Relaxed surfaces of Ba4Sb2Pt (I-42d)

Miller indices refer to the conventional cell with roughly a = 10.1 Å, c = 10.2 Å. A slab's termination, or an adsorbate's site, needn't be the most stable one. Unless it was free, the lattice is the bulk crystal's, which may come from another functional.

A (100) slab (24 Ba, 6 Pt and 12 Sb atoms), relaxed in r2SCAN+rVV10:
42
Lattice="10.1704 0 0 0 10.2327 0 0 0 31.0556" pbc="T T F"
Ba 3.353 9.193 8.512
Pt 0.521 9.996 8.502
Ba 1.221 2.791 8.6
Sb 2.597 5.969 9.139
Ba 9.641 7.203 9.578
Ba 5.753 5.593 10.131
Sb 6.419 8.843 10.311
Sb 8.736 3.844 10.354
Ba 9.465 0.432 11.189
Ba 5.934 1.82 11.243
Sb 2.625 1.267 11.585
Ba 1.857 4.508 12.196
Ba 3.077 8.176 12.263
Pt 10.166 7.674 12.971
Pt 5.069 5.096 13.126
Ba 8.285 4.575 13.687
Ba 6.917 8.167 13.679
Sb 7.621 1.252 14.284
Ba 4.335 2.049 14.848
Ba 0.72 0.523 14.931
Sb 1.221 3.837 15.528
Sb 3.819 8.954 15.528
Ba 0.72 7.151 16.124
Ba 4.335 5.625 16.208
Sb 7.621 6.423 16.772
Ba 8.285 3.1 17.368
Ba 6.917 9.74 17.376
Pt 5.069 2.579 17.93
Pt 10.166 0.001 18.084
Ba 3.077 9.731 18.792
Ba 1.857 3.166 18.859
Sb 2.625 6.407 19.47
Ba 5.934 5.855 19.813
Ba 9.465 7.243 19.867
Sb 8.736 3.83 20.702
Sb 6.419 9.065 20.745
Ba 5.753 2.082 20.924
Ba 9.641 0.471 21.477
Sb 2.597 1.705 21.917
Ba 1.221 4.884 22.456
Ba 3.353 8.714 22.544
Pt 0.521 7.911 22.554

A (100) slab (24 Ba, 6 Pt and 12 Sb atoms), relaxed in r2SCAN+rVV10 with the first 17 atoms held:
42
Lattice="10.1704 0 0 0 10.2327 0 0 0 30.4043" pbc="T T F"
Sb 2.543 6.395 12.334
Ba 5.809 5.638 12.985
Ba 9.447 7.153 12.985
Sb 8.933 3.837 13.639
Sb 6.323 8.954 13.639
Ba 9.447 0.521 14.293
Ba 5.809 2.037 14.293
Sb 2.543 1.279 14.944
Ba 1.889 4.595 15.458
Ba 3.196 8.196 15.458
Pt 5.085 5.116 16.181
Pt 0 7.675 16.181
Ba 8.281 4.595 16.905
Ba 6.974 8.196 16.905
Sb 7.628 1.279 17.419
Ba 0.724 0.521 18.07
Ba 4.362 2.037 18.07
Ba 0.569 0.56 8.142
Ba 4.516 1.998 8.142
Sb 1.615 3.682 8.429
Sb 3.47 9.109 8.429
Ba 4.36 5.943 9.239
Ba 0.725 6.848 9.239
Sb 7.628 6.395 9.897
Ba 8.339 3.169 10.402
Ba 6.917 9.622 10.402
Pt 9.993 0.188 11.009
Pt 5.263 2.37 11.009
Ba 1.904 3.068 11.831
Ba 3.181 9.723 11.831
Sb 1.262 3.849 18.721
Sb 3.823 8.942 18.721
Ba 4.391 5.696 19.545
Ba 0.694 7.095 19.545
Sb 7.628 6.395 19.836
Ba 8.308 3.118 20.574
Ba 6.947 9.673 20.574
Pt 0.053 0.613 21.067
Pt 5.032 1.945 21.067
Ba 2.286 3.152 21.893
Ba 2.799 9.639 21.893
Sb 2.543 6.395 22.385

A (112) slab (24 Ba, 6 Pt and 12 Sb atoms), relaxed in r2SCAN+rVV10 with the first 18 atoms held:
42
Lattice="8.8258 0 0 0 14.3831 0 0 0 28.0504" pbc="T T F"
Ba 6.902 1.847 11.812
Ba 2.489 8.94 11.812
Ba 1.05 4.42 12.069
Ba 5.463 6.368 12.069
Ba 8.244 12.536 12.768
Ba 3.832 12.635 12.768
Sb 1.365 0.923 13.222
Sb 5.777 9.865 13.222
Ba 4.061 2.772 14.211
Ba 8.474 8.016 14.211
Sb 7.281 4.519 14.292
Sb 2.868 6.269 14.292
Pt 5.788 0 14.799
Pt 1.375 10.787 14.799
Ba 8.349 1.748 15.981
Ba 3.936 9.039 15.981
Ba 6.91 11.611 16.238
Ba 2.497 13.559 16.238
Ba 3.831 11.161 8.106
Ba 8.244 14.01 8.106
Sb 0.142 2.832 8.84
Ba 6.399 5.016 8.777
Ba 1.986 5.771 8.777
Sb 4.555 7.956 8.84
Sb 1.295 11.873 9.969
Sb 5.708 13.297 9.969
Ba 2.831 1.051 10.077
Ba 7.244 9.736 10.077
Pt 4.273 3.828 10.683
Pt 8.685 6.96 10.683
Ba 5.281 5.333 17.179
Ba 0.868 5.454 17.179
Sb 3 2.586 17.433
Sb 7.413 8.202 17.433
Sb 4.284 11.732 18.42
Sb 8.697 13.438 18.42
Pt 7.472 3.299 18.506
Pt 3.06 7.489 18.506
Ba 5.606 0.602 18.599
Ba 1.193 10.185 18.599
Ba 0.839 1.875 19.827
Ba 5.252 8.912 19.827

A (211) slab (24 Ba, 6 Pt and 12 Sb atoms), relaxed in r2SCAN+rVV10 with the first 16 atoms held:
42
Lattice="8.8258 0 0 0.072 14.427 0 0 0 28.2644" pbc="T T F"
Ba 1.727 5.278 12.052
Ba 6.265 7.323 12.056
Ba 7.888 13.508 12.533
Ba 3.475 13.557 12.619
Pt 1.447 1.763 13.122
Sb 5.886 10.804 13.136
Ba 7.712 3.659 14.049
Sb 4.423 5.342 14.147
Pt 8.826 7.17 14.161
Ba 3.29 8.827 14.159
Sb 5.87 0.856 14.708
Sb 1.473 11.676 14.653
Ba 3.174 2.634 15.818
Ba 7.703 9.798 15.847
Ba 0.333 0.095 16.212
Ba 4.693 12.476 16.208
Ba 3.862 0.501 8.213
Ba 5.016 6.065 8.599
Ba 0.515 6.476 8.59
Sb 2.665 3.612 8.833
Pt 7.069 8.458 9.283
Sb 1.7 12.871 9.753
Ba 0.108 1.599 9.948
Ba 4.84 10.825 9.85
Pt 5.797 14.352 10.387
Sb 2.966 8.024 10.502
Sb 7.337 4.485 10.561
Ba 0.306 10.026 11.206
Ba 4.634 2.637 11.64
Ba 6.41 6.3 16.718
Ba 2.14 6.373 17.129
Pt 4.369 9.254 17.148
Sb 8.814 3.53 17.522
Pt 3.016 0.061 17.936
Ba 6.035 1.396 18.198
Ba 1.649 11.06 18.287
Sb 7.43 12.611 18.513
Sb 8.639 8.132 18.943
Sb 4.46 4.447 19.087
Ba 5.905 9.845 19.619
Ba 2.099 2.111 19.737
Ba 7.584 5.213 20.192

A (001) slab (16 Ba, 4 Pt and 8 Sb atoms), relaxed in r2SCAN+rVV10 with the first 12 atoms held:
28
Lattice="10.1704 0 0 0 10.1704 0 0 0 26.0327" pbc="T T F"
Ba 4.362 1.889 11.216
Ba 5.809 8.281 11.216
Pt 5.085 5.085 11.737
Ba 8.281 4.362 12.259
Ba 1.889 5.809 12.259
Sb 1.238 2.543 13.016
Sb 8.933 7.628 13.016
Ba 8.281 0.724 13.774
Ba 1.889 9.447 13.774
Pt 5.085 0 14.295
Ba 4.362 3.196 14.817
Ba 5.809 6.974 14.817
Ba 1.959 6.737 7.911
Ba 7.076 4.167 8.523
Sb 3.89 4.673 9.32
Pt 9.736 5.402 9.463
Ba 0.863 2.374 9.634
Ba 9.432 8.554 9.899
Sb 2.514 9.252 10.088
Sb 7.678 1.291 10.197
Sb 2.492 6.377 15.836
Sb 7.657 4.167 15.945
Ba 0.738 3.469 16.134
Ba 9.307 7.459 16.399
Pt 0.434 0.316 16.569
Sb 6.281 9.758 16.713
Ba 3.094 9.252 17.51
Ba 8.212 1.651 18.121

A (101) slab (32 Ba, 8 Pt and 16 Sb atoms), relaxed in r2SCAN+rVV10 with the first 26 atoms held:
56
Lattice="8.8258 0 0 2.8939 16.6251 0 0 0 30.2269" pbc="T T F"
Ba 7.027 2.153 12.312
Ba 4.061 10.466 12.312
Sb 4.331 0.058 12.385
Sb 10.19 8.371 12.385
Ba 3.832 5.832 13.331
Ba 9.691 14.144 13.331
Ba 8.244 5.746 13.381
Ba 5.279 14.059 13.381
Pt 8.754 0.051 14.212
Pt 5.788 8.363 14.212
Ba 2.489 2.156 14.357
Ba 8.349 10.469 14.357
Sb 5.777 3.663 15.113
Sb 2.812 11.976 15.113
Ba 5.463 0.059 15.869
Ba 2.497 8.372 15.869
Pt 1.375 5.252 16.015
Pt 7.235 13.565 16.015
Ba 6.91 6.687 16.846
Ba 3.944 14.999 16.846
Ba 8.474 2.559 16.896
Ba 5.508 10.872 16.896
Sb 2.868 1.089 17.842
Sb 8.728 9.401 17.842
Ba 3.936 4.333 17.915
Ba 9.796 12.645 17.915
Sb 8.786 7.711 7.918
Ba 8.144 4.409 8.584
Ba 5.278 11.981 8.708
Pt 7.102 1.216 9.37
Pt 4.164 9.476 9.401
Ba 2.704 6.729 9.609
Ba 10.02 10.513 9.57
Ba 8.795 15.064 9.697
Ba 4.23 2.437 9.789
Sb 2.931 13.577 10.539
Ba 6.923 8.374 10.613
Sb 5.772 5.15 10.742
Ba 0.911 0.203 10.893
Sb 1.415 3.682 11.316
Sb 7.374 12.116 11.35
Sb 4.312 7.899 18.886
Sb 10.201 16.275 18.876
Ba 6.987 14.547 19.231
Sb 7.264 4.177 19.535
Sb 4.241 12.615 19.628
Ba 9.916 6.333 19.788
Ba 5.154 1.807 20.455
Ba 0.897 2.046 20.539
Ba 1.976 9.955 20.648
Ba 6.673 10.098 20.582
Pt 8.733 12.515 20.814
Pt 3.135 4.002 20.922
Ba 10.923 14.246 21.471
Ba 5.605 6.182 21.653
Sb 8.501 7.933 22.342

A (103) slab (64 Ba, 16 Pt and 32 Sb atoms), relaxed in r2SCAN+rVV10 with the first 50 atoms held:
112
Lattice="16.8751 0 0 -6.1295 19.3952 0 0 0 28.7355" pbc="T T F"
Pt 10.026 3.169 12.347
Pt 6.962 12.866 12.347
Sb 5.394 4.371 12.357
Ba -1.943 8.071 12.431
Sb 2.329 14.069 12.357
Ba -5.008 17.769 12.431
Ba 11.802 0.378 12.611
Ba 1.79 5.14 12.633
Ba 8.737 10.075 12.611
Ba -1.275 14.838 12.633
Sb 11.553 7.686 12.751
Sb 8.489 17.384 12.751
Ba 7.197 1.516 12.869
Ba 15.55 1.562 12.891
Ba 4.132 11.213 12.869
Ba 12.485 11.26 12.891
Ba 8.567 6.06 13.071
Sb 1.624 8.513 13.144
Ba 5.502 15.757 13.071
Sb -1.441 18.21 13.144
Pt -1.476 4.867 13.155
Pt -4.541 14.564 13.155
Ba 3.346 1.816 14.07
Ba 0.281 11.514 14.07
Sb 6.21 8.594 14.368
Sb 3.146 18.291 14.368
Ba 12.45 4.693 14.666
Ba 9.385 14.391 14.666
Pt 0.832 0.263 15.58
Sb 13.075 1.466 15.591
Pt -2.233 9.961 15.58
Sb 10.01 11.163 15.591
Ba 5.738 5.165 15.665
Ba 2.673 14.863 15.665
Ba -0.457 7.17 15.845
Ba -3.522 16.867 15.845
Ba 9.471 2.234 15.867
Ba 6.406 11.932 15.867
Sb 2.359 4.781 15.985
Sb -0.706 14.478 15.985
Ba 11.813 8.308 16.102
Ba 3.291 8.354 16.125
Ba 8.748 18.005 16.102
Ba 0.226 18.052 16.125
Ba -0.627 3.154 16.305
Ba -3.692 12.852 16.305
Pt 6.205 1.961 16.389
Sb 9.305 5.607 16.378
Pt 3.14 11.659 16.389
Sb 6.24 15.305 16.378
Sb 7.551 14.338 8.057
Ba -0.06 0.612 8.423
Ba -3.09 10.275 8.375
Ba 7.331 11.072 8.846
Ba 10.389 0.494 8.872
Sb 14.32 7.116 9.092
Sb 11.507 16.969 9.136
Sb 7.012 1.107 9.337
Sb 3.851 10.719 9.402
Ba 7.813 17.472 9.371
Ba 4.097 3.367 9.483
Ba 10.791 8.001 9.523
Ba 1.032 13.02 9.499
Ba -0.488 4.507 9.64
Sb 13.76 1.702 9.665
Pt 2.26 5.885 9.694
Pt -0.789 15.59 9.716
Ba -2.031 18.378 9.709
Ba 1.037 8.723 9.763
Sb 10.877 11.336 9.762
Ba 4.797 14.087 9.766
Ba -3.611 14.198 9.792
Ba 8.09 4.243 10.049
Pt 7.95 7.469 10.298
Pt 4.758 17.475 10.387
Ba 9.438 14.321 10.783
Sb 1.599 1.778 11.04
Ba 12.706 4.677 11.009
Sb -1.446 11.398 11.006
Ba 4.821 7.644 11.197
Ba 1.672 17.3 11.292
Ba 4.905 18.322 17.439
Ba 7.916 8.626 17.54
Ba 3.134 1.649 17.73
Sb 13.902 5.574 17.717
Sb 10.863 15.385 17.709
Ba 0.276 11.436 17.95
Pt 5.425 6.669 18.433
Pt 2.298 16.699 18.353
Ba 7.183 3.948 18.682
Ba -2.782 9.137 18.945
Ba 13.437 1.967 18.997
Sb 0.807 8.155 18.961
Pt 10.994 8.623 19.025
Ba 10.398 11.653 19.002
Ba 4.21 13.933 18.995
Pt 7.922 18.37 19.037
Sb -2.127 18.024 19.089
Ba -5.905 18.79 19.097
Ba 2.801 5.478 19.214
Ba 7.913 15.174 19.226
Ba 10.939 5.549 19.263
Sb 6.91 11.706 19.33
Sb 9.874 2 19.397
Ba -0.207 14.939 19.36
Sb 0.382 2.728 19.637
Sb -2.909 12.407 19.602
Ba 3.876 9.993 19.859
Ba 1.317 18.959 19.872
Ba -0.973 5.629 20.345
Ba -3.995 15.358 20.329
Sb 1.816 12.523 20.674

A (312) slab (32 Ba, 8 Pt and 16 Sb atoms), relaxed in r2SCAN+rVV10 with the first 19 atoms held:
56
Lattice="8.8258 0 0 3.038 22.0217 0 0 0 26.8194" pbc="T T F"
Ba 7.712 5.926 11.542
Ba 9.231 17.001 11.617
Ba 4.693 14.992 11.999
Sb 8.851 20.623 12.02
Ba 7.703 12.294 12.15
Sb 5.87 3.297 12.719
Sb 4.439 21.767 13.346
Ba 6.256 18.875 13.398
Ba 3.174 5.253 13.474
Ba 1.956 8.998 13.641
Ba 6.369 9.062 13.716
Pt 4.413 11.743 13.713
Pt 2.966 17.248 13.713
Sb 7.389 15.451 14.044
Ba 9.159 2.833 14.34
Ba 10.678 13.78 14.265
Ba 4.621 0.824 14.722
Sb 8.779 6.456 14.743
Ba 10.669 20.148 14.873
Ba 8.189 2.488 7.292
Sb 7.586 5.827 8.027
Ba 3.473 15.535 8.388
Sb 1.515 0.117 8.454
Ba 7.991 15.101 8.466
Pt 5.739 1.474 8.717
Pt 10.022 17.542 8.689
Ba 7.707 20.179 8.719
Ba 6.753 9.134 8.974
Sb 5.751 12.641 9.256
Ba 4.843 4.266 9.373
Ba 1.671 6.789 9.472
Sb 5.937 17.402 9.962
Ba 3.247 19.537 10.278
Ba 3.206 11.036 10.663
Sb 10.32 13.899 10.707
Ba 7.881 1.169 10.937
Ba 3.423 1.212 11.01
Pt 1.572 4.151 11.058
Sb 4.471 7.732 11.183
Pt 8.895 9.129 11.214
Sb 8.742 11.017 15.507
Pt 3.028 3.191 16.01
Ba 5.985 4.525 15.992
Ba 6.096 13.084 15.957
Pt 7.445 19.897 16.271
Sb 4.335 7.776 16.414
Ba 4.926 17.103 16.38
Ba 9.73 16.812 16.552
Sb 7.412 1.578 17.001
Ba 2.931 10.993 17.002
Ba 4.677 21.863 17.042
Ba 7.584 8.433 17.247
Sb 3.243 14.323 17.347
Ba 1.953 5.424 17.351
Sb 2.906 19.187 18.059
Ba 9.046 20.984 18.567

A (310) slab (32 Ba, 8 Pt and 16 Sb atoms), relaxed in r2SCAN+rVV10 with the first 23 atoms held:
56
Lattice="10.2327 0 0 -5.1163 16.0808 0 0 0 27.8819" pbc="T T F"
Ba 8.196 1.932 11.484
Pt 2.558 8.04 11.529
Ba 5.638 6.02 11.618
Ba -2.037 14.148 11.574
Sb 1.279 1.238 11.941
Sb -1.279 5.237 11.899
Ba 2.037 11.301 11.853
Ba 4.595 1.519 12.724
Pt 5.116 12.865 13.137
Ba -0.521 8.129 13.55
Sb 6.395 8.41 14.332
Sb 3.837 4.412 14.375
Ba 2.037 14.428 14.421
Pt 7.675 1.608 14.745
Ba 0.521 3.629 14.656
Ba -2.037 11.581 14.7
Ba 3.08 7.716 14.79
Ba -4.595 15.668 14.834
Ba 7.153 4.869 15.069
Sb -1.279 14.885 15.115
Sb 1.279 10.886 15.158
Ba 4.595 11.167 15.94
Pt 0 6.432 16.353
Sb 1.221 5.215 7.91
Sb 8.424 1.079 8.012
Ba -3.359 11.225 7.975
Ba 3.382 7.948 8.182
Ba 1.365 1.767 8.263
Ba 7.992 4.543 8.286
Pt -2.267 14.46 8.536
Ba 0.487 12.881 8.584
Ba 5.23 0.78 8.657
Sb 6.627 7.817 8.725
Sb 3.604 11.396 8.746
Ba -0.355 7.801 9.659
Ba 4.545 14.545 9.934
Pt 5.272 3.268 10.288
Sb -1.272 10.876 11.022
Ba 2.08 4.673 11.127
Sb 1.315 14.857 11.216
Ba 5.612 10.03 11.427
Ba 4.689 1.771 16.657
Ba 6.901 7.922 17.659
Sb 1.272 2.258 17.793
Ba 0.435 9.1 17.801
Sb 4.227 13.931 17.842
Ba 3.431 5.199 17.865
Ba 0.728 13.236 17.893
Ba 8.147 1.088 18.025
Pt -2.338 10.952 17.979
Sb 6.679 4.376 18.439
Ba -2.738 15.175 18.392
Sb 3.694 8.673 18.486
Ba -0.385 4.904 18.947
Pt 0.205 15.9 18.918
Ba 5.441 11.328 19.673
